Relaxed crystal structures

MgCuAl (Imma), relaxed in PBEsol:
{"group": "Imma", "cell": {"a": 5.199, "b": 5.114, "c": 6.992}, "sites": [["Mg", "4e", 0, 0.25, 0.132], ["Cu", "4b", 0, 0, 0.5], ["Al", "4d", 0.25, 0.25, 0.75]]}

CuBeAl (Imma), relaxed in r2SCAN:
{"group": "Imma", "cell": {"a": 4.492, "b": 4.746, "c": 6.385}, "sites": [["Al", "4e", 0, 0.25, 0.1225], ["Cu", "4b", 0, 0, 0.5], ["Be", "4d", 0.25, 0.25, 0.75]]}

MgCuIn (F-43m), relaxed in r2SCAN:
{"group": "F-43m", "cell": {"a": 6.211}, "sites": [["In", "4a", 0, 0, 0], ["Mg", "4b", 0.5, 0.5, 0.5], ["Cu", "4c", 0.25, 0.25, 0.25]]}

MgCuAl (F-43m), relaxed in PBEsol:
{"group": "F-43m", "cell": {"a": 5.952}, "sites": [["Al", "4a", 0, 0, 0], ["Mg", "4b", 0.5, 0.5, 0.5], ["Cu", "4c", 0.25, 0.25, 0.25]]}

MgCuGa (P4/nmm), relaxed in r2SCAN:
{"group": "P4/nmm", "origin": 2, "cell": {"a": 3.994, "c": 6.233}, "sites": [["Cu", "2a", 0.75, 0.25, 0], ["Ga", "2c", 0.25, 0.25, 0.2354], ["Mg", "2c", 0.25, 0.25, 0.6814]]}

LiCuAl (P3m1), relaxed in r2SCAN:
{"group": "P3m1", "cell": {"a": 4.198, "c": 7.779}, "sites": [["Al", "1a", 0, 0, 0], ["Cu", "1b", "1/3", "2/3", 0.1107], ["Al", "1c", "2/3", "1/3", 0.2114], ["Li", "1a", 0, 0, 0.3559], ["Li", "1b", "1/3", "2/3", 0.437], ["Al", "1c", "2/3", "1/3", 0.5765], ["Cu", "1a", 0, 0, 0.6767], ["Li", "1b", "1/3", "2/3", 0.7773], ["Cu", "1c", "2/3", "1/3", 0.8913]]}
